Relaxed structures from a DFT study of the reaction N-H* + AlCl3 → N-AlCl2* + HCl (first ligand exchange) on AlN(10-10), with one NH2 on each top Al and one H on each top N

They can include metastable forms and reference structures, such as a clean host or a free molecule. Learned potentials proposed many of the starting structures, and made any amorphous part.

A slab (Al48H36N60), relaxed in r2SCAN+rVV10 with the first 72 atoms held:
144
Lattice="10.556 0 0 -4.6852 8.7729 0 0 0 30" pbc="T T F"
H 1.182 0.505 6
H 3.919 1.971 6
H 6.657 3.428 6
H -1.161 4.895 6
H 1.577 6.352 6
H 4.315 7.818 6
H 2.739 0.37 6.476
H 5.476 1.83 6.475
H 8.215 3.294 6.476
H 0.396 4.754 6.475
H 3.135 6.218 6.476
H 5.872 7.679 6.476
N 1.778 0.233 6.77
N 4.515 1.695 6.77
N 7.253 3.156 6.771
N -0.566 4.62 6.77
N 2.173 6.081 6.771
N 4.91 7.544 6.77
H 8.093 1.277 7.665
H 0.274 2.738 7.665
H 3.012 4.201 7.665
H 5.75 5.662 7.665
H -2.068 7.125 7.665
H 0.67 8.586 7.665
Al 1.391 0.721 8.49
Al 4.128 2.183 8.49
Al 6.866 3.645 8.49
Al -0.952 5.107 8.49
Al 1.786 6.569 8.49
Al 4.524 8.031 8.49
N 8.298 0.921 8.607
N 0.48 2.384 8.607
N 3.218 3.846 8.607
N 5.956 5.308 8.607
N -1.863 6.77 8.607
N 0.875 8.232 8.607
N 3.023 0.95 9.423
N 5.761 2.412 9.423
N -2.057 3.875 9.423
N 0.681 5.337 9.423
N 3.418 6.799 9.423
N -4.4 8.261 9.423
Al 6.633 0.752 9.457
Al 9.371 2.214 9.457
Al 1.553 3.676 9.457
Al 4.29 5.138 9.457
Al 7.028 6.6 9.457
Al -0.79 8.062 9.457
Al 0.003 0.001 11.213
N 6.924 0.212 11.232
Al 2.741 1.463 11.213
N -0.894 1.674 11.232
Al 5.479 2.925 11.213
N 1.843 3.136 11.232
Al -2.339 4.387 11.213
N 4.581 4.598 11.232
Al 0.398 5.849 11.213
N -3.237 6.06 11.232
Al 3.136 7.311 11.213
N -0.499 7.522 11.232
Al 5.278 0.001 12.131
N 1.648 0.213 12.116
Al 8.016 1.463 12.131
N 4.386 1.676 12.116
Al 0.198 2.925 12.131
N 7.124 3.138 12.116
Al 2.936 4.387 12.131
N -0.694 4.6 12.116
Al 5.673 5.849 12.131
N 2.043 6.062 12.116
Al -2.145 7.311 12.131
N 4.781 7.524 12.116
Al 1.369 0.732 13.905
N 8.295 0.944 13.919
Al 4.107 2.194 13.904
N 0.477 2.407 13.92
Al 6.845 3.656 13.905
N 3.214 3.869 13.92
Al -0.973 5.118 13.906
N 5.952 5.331 13.92
Al 1.764 6.58 13.906
N -1.866 6.793 13.92
Al 4.502 8.042 13.905
N 0.872 8.255 13.919
Al 6.65 0.731 14.821
N 3.015 0.942 14.802
Al -1.168 2.194 14.821
N 5.753 2.405 14.802
Al 1.569 3.657 14.823
N -2.065 3.868 14.804
Al 4.307 5.119 14.823
N 0.672 5.33 14.807
Al -3.511 6.58 14.822
N 3.41 6.791 14.806
Al -0.773 8.042 14.822
N 6.147 8.253 14.804
Al 10.541 0.02 16.578
N 6.933 0.218 16.61
Al 2.723 1.484 16.575
N -0.887 1.681 16.611
Al 5.461 2.946 16.576
N 1.85 3.144 16.612
Al 8.2 4.408 16.579
N 4.588 4.607 16.613
Al 0.382 5.868 16.583
N -3.229 6.068 16.612
Al 3.119 7.331 16.582
N -0.49 7.529 16.611
N 1.651 0.192 17.422
N 4.388 1.653 17.422
N 7.126 3.115 17.423
N -0.692 4.575 17.433
N 2.047 6.039 17.434
N 4.785 7.501 17.432
Al 8.035 1.454 17.54
Al 0.218 2.911 17.546
Al 2.956 4.374 17.546
Al 5.695 5.837 17.547
Al -2.124 7.304 17.542
Al 0.613 8.765 17.542
H 1.445 0.549 18.364
H 4.181 2.009 18.364
H 6.92 3.469 18.366
H -0.899 4.93 18.376
H 1.841 6.396 18.376
H 4.579 7.859 18.374
N 8.412 0.982 19.266
N 0.613 2.409 19.261
N 3.35 3.869 19.261
N 6.09 5.333 19.262
N -1.747 6.828 19.267
N 0.991 8.291 19.266
H 9.374 1.102 19.565
H 1.576 2.547 19.552
H 4.312 4.01 19.553
H 7.05 5.487 19.554
H -0.787 6.964 19.566
H 1.952 8.425 19.566
H 7.815 1.27 20.029
H 0.02 2.664 20.039
H 2.756 4.128 20.038
H 5.494 5.583 20.039
H -2.347 7.116 20.029
H 0.392 8.58 20.029

A slab (Al49Cl3H36N60), relaxed in r2SCAN+rVV10 with the first 72 atoms held:
148
Lattice="10.556 0 0 -4.6852 8.7729 0 0 0 30" pbc="T T F"
H 1.182 0.505 6
H 3.919 1.971 6
H 6.657 3.428 6
H -1.161 4.895 6
H 1.577 6.352 6
H 4.315 7.818 6
H 2.739 0.37 6.476
H 5.476 1.83 6.475
H 8.215 3.294 6.476
H 0.396 4.754 6.476
H 3.135 6.218 6.476
H 5.872 7.679 6.476
N 1.778 0.233 6.77
N 4.515 1.695 6.77
N 7.253 3.156 6.771
N -0.566 4.62 6.77
N 2.173 6.081 6.771
N 4.91 7.544 6.77
H 8.093 1.277 7.665
H 0.274 2.738 7.665
H 3.012 4.201 7.665
H 5.75 5.662 7.665
H -2.068 7.125 7.665
H 0.67 8.586 7.665
Al 1.391 0.721 8.49
Al 4.128 2.183 8.49
Al 6.866 3.645 8.49
Al -0.952 5.107 8.49
Al 1.786 6.569 8.49
Al 4.524 8.031 8.49
N 8.298 0.921 8.607
N 0.48 2.384 8.607
N 3.218 3.846 8.607
N 5.956 5.308 8.607
N -1.863 6.77 8.607
N 0.875 8.232 8.607
N 3.023 0.95 9.423
N 5.761 2.412 9.423
N -2.057 3.875 9.423
N 0.681 5.337 9.423
N 3.418 6.799 9.423
N -4.4 8.261 9.423
Al 6.633 0.752 9.457
Al 9.371 2.214 9.457
Al 1.553 3.676 9.457
Al 4.29 5.138 9.457
Al 7.028 6.6 9.457
Al -0.79 8.062 9.457
Al 0.003 0.001 11.213
N 6.924 0.212 11.232
Al 2.741 1.463 11.213
N -0.894 1.674 11.232
Al 5.479 2.925 11.213
N 1.843 3.136 11.232
Al -2.339 4.387 11.213
N 4.581 4.598 11.232
Al 0.398 5.849 11.213
N -3.237 6.06 11.232
Al 3.136 7.311 11.213
N -0.499 7.522 11.232
Al 5.278 0.001 12.131
N 1.648 0.213 12.116
Al 8.016 1.463 12.131
N 4.386 1.676 12.116
Al 0.198 2.925 12.131
N 7.124 3.138 12.116
Al 2.936 4.387 12.131
N -0.694 4.6 12.116
Al 5.673 5.849 12.131
N 2.043 6.062 12.116
Al -2.145 7.311 12.131
N 4.781 7.524 12.116
Al 1.371 0.731 13.906
N 8.293 0.942 13.924
Al 4.107 2.193 13.905
N 0.475 2.405 13.916
Al 6.847 3.657 13.906
N 3.213 3.869 13.917
Al -0.974 5.119 13.907
N 5.953 5.331 13.918
Al 1.763 6.579 13.906
N -1.865 6.794 13.92
Al 4.506 8.043 13.905
N 0.872 8.255 13.925
Al 6.649 0.728 14.823
N 3.017 0.942 14.803
Al -1.166 2.196 14.817
N 5.758 2.399 14.802
Al 1.563 3.658 14.818
N -2.064 3.866 14.807
Al 4.306 5.119 14.816
N 0.67 5.334 14.807
Al -3.51 6.58 14.823
N 3.409 6.796 14.801
Al -0.776 8.041 14.825
N -4.407 8.255 14.805
Al 0.002 0.02 16.586
N 6.928 0.208 16.643
Al 2.718 1.489 16.578
N -0.892 1.676 16.609
Al 5.46 2.953 16.569
N 1.835 3.137 16.595
Al -2.347 4.418 16.585
N 4.587 4.6 16.598
Al 0.377 5.863 16.592
N -3.225 6.065 16.605
Al 3.128 7.315 16.58
N -0.49 7.533 16.623
N 1.667 0.191 17.425
N 4.39 1.668 17.417
N 7.132 3.119 17.417
N -0.687 4.568 17.438
N 2.044 6.038 17.411
N 4.793 7.509 17.414
Al 5.271 0.011 17.517
Al 8.035 1.462 17.497
Al 2.949 4.361 17.53
Al 5.694 5.829 17.542
Al 0.218 2.907 17.556
Al -2.132 7.292 17.567
H 1.433 0.55 18.363
H 4.197 2.041 18.36
H 6.908 3.346 18.392
H -0.883 4.982 18.366
H 2.024 6.304 18.404
H 4.587 7.69 18.402
N 0.566 2.3 19.24
N 3.162 3.808 19.242
N 5.975 5.563 19.299
N -1.808 6.682 19.253
N 8.299 1.173 19.374
N 0.714 8.499 19.413
H 1.526 2.473 19.533
H 9.205 0.739 19.553
H -2.673 6.264 19.607
H 0.582 7.515 19.644
H 4.072 3.98 19.653
H 4.589 0.211 19.802
H 8.381 2.11 19.77
H 6.248 4.704 19.758
H 2.501 4.148 19.93
H 5.367 6.047 19.95
H -1.449 7.247 20.009
H -0.009 2.486 20.051
Cl 3.19 7.084 20.252
Cl 5.913 2.48 20.447
Al 6.903 0.381 20.491
Cl 6.95 0.314 22.617

A slab (Al49Cl3H36N60), relaxed in r2SCAN+rVV10 with the first 72 atoms held:
148
Lattice="10.556 0 0 -4.6852 8.7729 0 0 0 30" pbc="T T F"
H 1.182 0.505 6
H 3.919 1.971 6
H 6.657 3.428 6
H -1.161 4.895 6
H 1.577 6.352 6
H 4.315 7.818 6
H 2.739 0.37 6.476
H 5.476 1.83 6.475
H 8.215 3.294 6.476
H 0.396 4.754 6.476
H 3.135 6.218 6.476
H 5.872 7.679 6.476
N 1.778 0.233 6.77
N 4.515 1.695 6.77
N 7.253 3.156 6.771
N -0.566 4.62 6.77
N 2.173 6.081 6.771
N 4.91 7.544 6.77
H 8.093 1.277 7.665
H 0.274 2.738 7.665
H 3.012 4.201 7.665
H 5.75 5.662 7.665
H -2.068 7.125 7.665
H 0.67 8.586 7.665
Al 1.391 0.721 8.49
Al 4.128 2.183 8.49
Al 6.866 3.645 8.49
Al -0.952 5.107 8.49
Al 1.786 6.569 8.49
Al 4.524 8.031 8.49
N 8.298 0.921 8.607
N 0.48 2.384 8.607
N 3.218 3.846 8.607
N 5.956 5.308 8.607
N -1.863 6.77 8.607
N 0.875 8.232 8.607
N 3.023 0.95 9.423
N 5.761 2.412 9.423
N -2.057 3.875 9.423
N 0.681 5.337 9.423
N 3.418 6.799 9.423
N -4.4 8.261 9.423
Al 6.633 0.752 9.457
Al 9.371 2.214 9.457
Al 1.553 3.676 9.457
Al 4.29 5.138 9.457
Al 7.028 6.6 9.457
Al -0.79 8.062 9.457
Al 0.003 0.001 11.213
N 6.924 0.212 11.232
Al 2.741 1.463 11.213
N -0.894 1.674 11.232
Al 5.479 2.925 11.213
N 1.843 3.136 11.232
Al -2.339 4.387 11.213
N 4.581 4.598 11.232
Al 0.398 5.849 11.213
N -3.237 6.06 11.232
Al 3.136 7.311 11.213
N -0.499 7.522 11.232
Al 5.278 0.001 12.131
N 1.648 0.213 12.116
Al 8.016 1.463 12.131
N 4.386 1.676 12.116
Al 0.198 2.925 12.131
N 7.124 3.138 12.116
Al 2.936 4.387 12.131
N -0.694 4.6 12.116
Al 5.673 5.849 12.131
N 2.043 6.062 12.116
Al -2.145 7.311 12.131
N 4.781 7.524 12.116
Al 1.367 0.729 13.901
N 8.289 0.942 13.921
Al 4.113 2.197 13.9
N 0.472 2.406 13.92
Al 6.849 3.658 13.905
N 3.216 3.873 13.919
Al -0.972 5.12 13.909
N 5.955 5.331 13.921
Al 1.765 6.58 13.911
N -1.866 6.791 13.922
Al 4.497 8.04 13.904
N 0.874 8.253 13.922
Al 6.649 0.725 14.831
N 3.022 0.939 14.775
Al 9.378 2.195 14.821
N 5.762 2.403 14.799
Al 1.564 3.664 14.814
N -2.065 3.873 14.812
Al 4.309 5.124 14.822
N 0.67 5.337 14.815
Al -3.508 6.576 14.827
N 3.408 6.796 14.819
Al -0.771 8.038 14.819
N 6.141 8.244 14.792
Al 2.722 1.501 16.534
Al 10.529 0.028 16.556
N 6.911 0.201 16.639
N 9.635 1.671 16.604
Al 5.467 2.954 16.566
N 1.846 3.151 16.589
Al -2.335 4.404 16.596
N 4.606 4.617 16.604
Al 0.39 5.854 16.607
N -3.209 6.067 16.634
Al 3.114 7.32 16.604
N -0.493 7.519 16.623
N 1.643 0.219 17.344
N 4.383 1.667 17.383
N 7.128 3.125 17.433
N 4.79 7.504 17.442
Al 5.258 0.009 17.537
Al 0.224 2.875 17.538
Al 2.97 4.351 17.534
N -0.675 4.561 17.451
N 2.056 6.029 17.455
Al -2.148 7.358 17.512
Al 8.013 1.446 17.564
Al 5.711 5.833 17.561
H 1.389 0.664 18.257
H 4.12 2.082 18.299
H 6.918 3.431 18.387
H 4.681 7.814 18.409
H -0.832 4.769 18.452
H 1.942 6.251 18.457
N 0.614 2.168 19.17
N 3.399 3.718 19.191
N 8.079 1.104 19.343
N 6.039 5.482 19.311
N -1.914 7.322 19.393
N 0.554 8.453 19.406
H 4.325 4.008 19.496
H 1.376 2.561 19.707
H 6.865 5.08 19.737
H -2.153 8.27 19.693
H 8.477 0.322 19.843
H 4.753 0.485 19.809
H -0.159 2.024 19.807
H -2.665 6.76 19.797
H 1.506 8.587 19.757
H 8.01 1.864 20.008
H 2.787 3.937 19.969
H 5.401 5.725 20.057
Al -0.295 6.959 20.491
Cl -1.173 4.826 20.664
Cl 1.794 6.154 20.736
Cl -0.807 8.036 22.27

A slab (Al49Cl3H36N60), relaxed in r2SCAN+rVV10 with the first 72 atoms held:
148
Lattice="10.556 0 0 -4.6852 8.7729 0 0 0 30" pbc="T T F"
H 1.182 0.505 6
H 3.919 1.971 6
H 6.657 3.428 6
H -1.161 4.895 6
H 1.577 6.352 6
H 4.315 7.818 6
H 2.739 0.37 6.476
H 5.476 1.83 6.475
H 8.215 3.294 6.476
H 0.396 4.754 6.476
H 3.135 6.218 6.476
H 5.872 7.679 6.476
N 1.778 0.233 6.77
N 4.515 1.695 6.77
N 7.253 3.156 6.771
N -0.566 4.62 6.77
N 2.173 6.081 6.771
N 4.91 7.544 6.77
H 8.093 1.277 7.665
H 0.274 2.738 7.665
H 3.012 4.201 7.665
H 5.75 5.662 7.665
H -2.068 7.125 7.665
H 0.67 8.586 7.665
Al 1.391 0.721 8.49
Al 4.128 2.183 8.49
Al 6.866 3.645 8.49
Al -0.952 5.107 8.49
Al 1.786 6.569 8.49
Al 4.524 8.031 8.49
N 8.298 0.921 8.607
N 0.48 2.384 8.607
N 3.218 3.846 8.607
N 5.956 5.308 8.607
N -1.863 6.77 8.607
N 0.875 8.232 8.607
N 3.023 0.95 9.423
N 5.761 2.412 9.423
N -2.057 3.875 9.423
N 0.681 5.337 9.423
N 3.418 6.799 9.423
N -4.4 8.261 9.423
Al 6.633 0.752 9.457
Al 9.371 2.214 9.457
Al 1.553 3.676 9.457
Al 4.29 5.138 9.457
Al 7.028 6.6 9.457
Al -0.79 8.062 9.457
Al 0.003 0.001 11.213
N 6.924 0.212 11.232
Al 2.741 1.463 11.213
N -0.894 1.674 11.232
Al 5.479 2.925 11.213
N 1.843 3.136 11.232
Al -2.339 4.387 11.213
N 4.581 4.598 11.232
Al 0.398 5.849 11.213
N -3.237 6.06 11.232
Al 3.136 7.311 11.213
N -0.499 7.522 11.232
Al 5.278 0.001 12.131
N 1.648 0.213 12.116
Al 8.016 1.463 12.131
N 4.386 1.676 12.116
Al 0.198 2.925 12.131
N 7.124 3.138 12.116
Al 2.936 4.387 12.131
N -0.694 4.6 12.116
Al 5.673 5.849 12.131
N 2.043 6.062 12.116
Al -2.145 7.311 12.131
N 4.781 7.524 12.116
Al 1.368 0.73 13.906
N 8.29 0.943 13.921
Al 4.108 2.193 13.901
N 0.475 2.405 13.919
Al 6.847 3.657 13.906
N 3.214 3.87 13.918
Al -0.972 5.122 13.904
N 5.953 5.332 13.92
Al 1.765 6.58 13.91
N -1.864 6.795 13.921
Al 4.499 8.044 13.904
N 0.873 8.252 13.925
Al 6.65 0.727 14.83
N 3.021 0.94 14.793
Al -1.174 2.197 14.819
N 5.755 2.399 14.796
Al 1.566 3.658 14.818
N -2.06 3.875 14.801
Al 4.306 5.122 14.818
N 0.671 5.332 14.812
Al -3.511 6.585 14.823
N 3.408 6.797 14.815
Al -0.771 8.038 14.827
N 6.139 8.253 14.799
Al 10.533 0.028 16.575
N 6.926 0.21 16.641
Al 2.722 1.489 16.562
N 9.641 1.677 16.605
Al 5.459 2.95 16.562
N 1.844 3.145 16.601
Al -2.351 4.424 16.575
N 4.588 4.607 16.599
Al 0.385 5.854 16.595
N -3.218 6.082 16.612
Al 3.128 7.328 16.597
N -0.485 7.515 16.631
N 1.643 0.21 17.376
N 4.395 1.647 17.416
N 7.116 3.15 17.388
N -0.687 4.565 17.446
N 2.056 6.03 17.436
N 4.791 7.505 17.444
Al 8.008 1.498 17.542
Al 0.217 2.877 17.545
Al 2.965 4.352 17.535
Al 5.704 5.824 17.543
Al 0.597 8.755 17.534
Al -2.145 7.343 17.551
H 1.421 0.624 18.302
H 4.143 2.032 18.341
H 6.886 3.527 18.322
H -0.813 4.848 18.422
H 1.922 6.273 18.419
H 4.644 7.761 18.425
N 0.577 2.227 19.201
N 3.341 3.781 19.223
N 6.103 5.277 19.238
N -1.908 7.218 19.339
N 8.019 1.314 19.353
N 0.866 8.538 19.428
H 4.297 3.902 19.537
H 6.254 0.528 19.584
H 6.982 5.66 19.575
H 1.396 2.545 19.701
H 4.649 0.088 19.79
H 8.466 0.595 19.906
H -0.166 2.055 19.862
H 8.007 2.162 19.907
H -1.376 6.552 19.879
H 2.752 4.068 19.995
H 5.432 5.416 19.984
H -2.572 7.665 19.959
Cl 0.541 5.384 20.613
Cl 3.5 7.089 20.74
Al 1.364 7.362 20.852
Cl 0.704 8.307 22.615

A slab (Al49Cl3H36N60), relaxed in r2SCAN+rVV10 with the first 72 atoms held:
148
Lattice="10.556 0 0 -4.6852 8.7729 0 0 0 30" pbc="T T F"
H 1.182 0.505 6
H 3.92 1.971 6
H 6.657 3.428 6
H -1.161 4.895 6
H 1.577 6.352 6
H 4.315 7.818 6
H 2.739 0.37 6.476
H 5.476 1.83 6.475
H 8.215 3.294 6.476
H 0.396 4.754 6.476
H 3.135 6.218 6.476
H 5.872 7.679 6.476
N 1.778 0.233 6.77
N 4.515 1.695 6.77
N 7.253 3.156 6.77
N -0.566 4.62 6.77
N 2.173 6.081 6.771
N 4.91 7.544 6.77
H 8.093 1.277 7.665
H 0.274 2.738 7.665
H 3.012 4.201 7.665
H 5.75 5.662 7.665
H -2.068 7.125 7.665
H 0.67 8.586 7.665
Al 1.391 0.721 8.49
Al 4.128 2.183 8.49
Al 6.866 3.645 8.49
Al -0.952 5.107 8.49
Al 1.786 6.569 8.49
Al 4.524 8.031 8.49
N 8.298 0.921 8.608
N 0.48 2.384 8.607
N 3.218 3.846 8.607
N 5.956 5.308 8.607
N -1.863 6.77 8.607
N 0.875 8.232 8.607
N 3.023 0.95 9.423
N 5.761 2.412 9.423
N -2.057 3.875 9.423
N 0.681 5.337 9.423
N 3.418 6.799 9.423
N -4.4 8.261 9.423
Al 6.633 0.752 9.457
Al 9.371 2.214 9.457
Al 1.553 3.676 9.457
Al 4.29 5.138 9.457
Al 7.028 6.6 9.457
Al -0.79 8.062 9.457
Al 0.003 0.001 11.213
N 6.924 0.212 11.232
Al 2.741 1.463 11.213
N -0.894 1.674 11.232
Al 5.479 2.925 11.213
N 1.844 3.136 11.232
Al -2.339 4.387 11.213
N 4.581 4.598 11.232
Al 0.398 5.849 11.213
N -3.237 6.06 11.232
Al 3.136 7.311 11.213
N -0.499 7.522 11.232
Al 5.278 0.001 12.131
N 1.648 0.214 12.116
Al 8.016 1.463 12.131
N 4.386 1.676 12.116
Al 0.198 2.925 12.131
N 7.124 3.138 12.116
Al 2.936 4.387 12.131
N -0.694 4.6 12.116
Al 5.673 5.849 12.131
N 2.043 6.062 12.116
Al -2.145 7.311 12.131
N 4.781 7.524 12.116
Al 1.368 0.729 13.906
N 8.29 0.943 13.921
Al 4.108 2.193 13.901
N 0.475 2.405 13.919
Al 6.848 3.657 13.906
N 3.214 3.87 13.918
Al -0.971 5.121 13.904
N 5.953 5.332 13.92
Al 1.765 6.579 13.909
N -1.864 6.795 13.921
Al 4.499 8.043 13.904
N 0.873 8.252 13.925
Al 6.651 0.727 14.829
N 3.022 0.939 14.793
Al -1.173 2.196 14.819
N 5.755 2.398 14.796
Al 1.566 3.657 14.819
N -2.059 3.874 14.801
Al 4.306 5.121 14.819
N 0.672 5.332 14.812
Al -3.511 6.585 14.824
N 3.409 6.796 14.815
Al -0.771 8.038 14.827
N 6.14 8.252 14.799
Al 10.534 0.027 16.575
N 6.927 0.209 16.64
Al 2.723 1.488 16.562
N 9.642 1.676 16.605
Al 5.46 2.948 16.563
N 1.845 3.143 16.601
Al -2.35 4.424 16.575
N 4.588 4.605 16.6
Al 0.386 5.852 16.595
N -3.218 6.081 16.612
Al 3.128 7.327 16.597
N -0.484 7.513 16.63
N 1.644 0.209 17.376
N 4.396 1.645 17.416
N 7.117 3.149 17.388
N -0.686 4.564 17.446
N 2.056 6.029 17.435
N 4.792 7.503 17.444
Al 8.008 1.496 17.543
Al 0.218 2.876 17.545
Al 2.967 4.351 17.535
Al 5.704 5.822 17.543
Al 0.598 8.753 17.532
Al -2.144 7.342 17.551
H 1.423 0.623 18.302
H 4.145 2.028 18.341
H 6.888 3.525 18.322
H -0.811 4.845 18.422
H 1.92 6.273 18.418
H 4.645 7.76 18.425
N 0.578 2.225 19.2
N 3.342 3.781 19.224
N 6.103 5.277 19.24
N -1.905 7.221 19.34
N 8.016 1.312 19.354
N 0.86 8.53 19.427
H 4.299 3.897 19.536
H 6.231 0.531 19.591
H 6.983 5.658 19.578
H 1.396 2.545 19.702
H 4.631 0.057 19.781
H 8.455 0.588 19.907
H -0.164 2.044 19.861
H 8.011 2.16 19.91
H -1.377 6.551 19.88
H 2.756 4.07 19.997
H 5.432 5.416 19.985
H -2.572 7.664 19.959
Cl 0.546 5.381 20.612
Cl 3.503 7.097 20.755
Al 1.366 7.361 20.855
Cl 0.694 8.305 22.614

A slab (Al49Cl2H35N60), relaxed in r2SCAN+rVV10 with the first 72 atoms held:
146
Lattice="10.556 0 0 -4.6852 8.7729 0 0 0 30" pbc="T T F"
H 1.182 0.505 6
H 3.919 1.971 6
H 6.657 3.428 6
H -1.161 4.895 6
H 1.577 6.352 6
H 4.315 7.818 6
H 2.739 0.37 6.476
H 5.476 1.83 6.475
H 8.215 3.294 6.476
H 0.396 4.754 6.475
H 3.135 6.218 6.476
H 5.872 7.679 6.476
N 1.778 0.233 6.77
N 4.515 1.695 6.77
N 7.253 3.156 6.771
N -0.566 4.62 6.77
N 2.173 6.081 6.771
N 4.91 7.544 6.77
H 8.093 1.277 7.665
H 0.274 2.738 7.665
H 3.012 4.201 7.665
H 5.75 5.662 7.665
H -2.068 7.125 7.665
H 0.67 8.586 7.665
Al 1.391 0.721 8.49
Al 4.128 2.183 8.49
Al 6.866 3.645 8.49
Al -0.952 5.107 8.49
Al 1.786 6.569 8.49
Al 4.524 8.031 8.49
N 8.298 0.921 8.607
N 0.48 2.384 8.607
N 3.218 3.846 8.607
N 5.956 5.308 8.607
N -1.863 6.77 8.607
N 0.875 8.232 8.607
N 3.023 0.95 9.423
N 5.761 2.412 9.423
N -2.057 3.875 9.423
N 0.681 5.337 9.423
N 3.418 6.799 9.423
N -4.4 8.261 9.423
Al 6.633 0.752 9.457
Al 9.371 2.214 9.457
Al 1.553 3.676 9.457
Al 4.29 5.138 9.457
Al 7.028 6.6 9.457
Al -0.79 8.062 9.457
Al 0.003 0.001 11.213
N 6.924 0.212 11.232
Al 2.741 1.463 11.213
N -0.894 1.674 11.232
Al 5.479 2.925 11.213
N 1.843 3.136 11.232
Al -2.339 4.387 11.213
N 4.581 4.598 11.232
Al 0.398 5.849 11.213
N -3.237 6.06 11.232
Al 3.136 7.311 11.213
N -0.499 7.522 11.232
Al 5.278 0.001 12.131
N 1.648 0.213 12.116
Al 8.016 1.463 12.131
N 4.386 1.676 12.116
Al 0.198 2.925 12.131
N 7.124 3.138 12.116
Al 2.936 4.387 12.131
N -0.694 4.6 12.116
Al 5.673 5.849 12.131
N 2.043 6.062 12.116
Al -2.145 7.311 12.131
N 4.781 7.524 12.116
Al 1.368 0.731 13.905
N 8.293 0.942 13.916
Al 4.108 2.194 13.901
N 0.476 2.407 13.922
Al 6.848 3.658 13.905
N 3.213 3.869 13.92
Al -0.966 5.122 13.909
N 5.95 5.331 13.921
Al 1.765 6.58 13.911
N -1.865 6.792 13.916
Al 4.497 8.04 13.908
N 0.872 8.252 13.92
Al 6.653 0.727 14.818
N 3.019 0.942 14.796
Al 9.381 2.193 14.817
N 5.755 2.402 14.796
Al 1.567 3.66 14.823
N -2.058 3.872 14.798
Al 4.303 5.121 14.821
N 0.678 5.335 14.825
Al -3.51 6.584 14.818
N 3.405 6.793 14.824
Al -0.774 8.036 14.818
N 6.142 8.251 14.797
Al 10.535 0.023 16.571
N 6.931 0.202 16.613
Al 2.723 1.493 16.568
N 9.637 1.669 16.604
Al 5.457 2.955 16.564
N 1.84 3.153 16.613
Al -2.344 4.42 16.57
N 4.577 4.613 16.609
Al 0.421 5.861 16.62
N -3.215 6.076 16.605
Al 3.11 7.3 16.617
N -0.487 7.51 16.611
N 1.648 0.206 17.381
N 4.4 1.648 17.411
N 7.121 3.144 17.387
N -0.681 4.567 17.441
N 4.795 7.5 17.439
Al 7.995 1.478 17.536
Al 0.207 2.873 17.536
Al 2.949 4.374 17.547
Al 5.711 5.822 17.535
Al -2.138 7.335 17.538
Al 0.597 8.768 17.482
N 2.045 6.06 17.577
H 1.432 0.623 18.307
H 4.161 2.046 18.336
H 6.888 3.511 18.323
H -0.819 4.821 18.423
H 4.669 7.76 18.421
N 0.473 2.16 19.192
N 3.362 3.772 19.214
N 6.115 5.259 19.228
N 7.98 1.24 19.339
N -1.895 7.189 19.336
N 0.896 8.22 19.271
Al 1.808 6.551 19.374
H 7.02 5.603 19.535
H -0.377 1.814 19.625
H 4.275 3.992 19.592
H 6.148 0.177 19.717
H -0.026 8.145 19.716
H 8.344 0.478 19.893
H 7.928 2.06 19.929
H 0.993 2.646 19.907
H -1.433 6.467 19.871
H -2.581 7.629 19.936
H 2.722 3.683 19.988
H 5.472 5.484 19.977
Cl 0.546 5.258 20.561
Cl 3.547 6.959 20.595
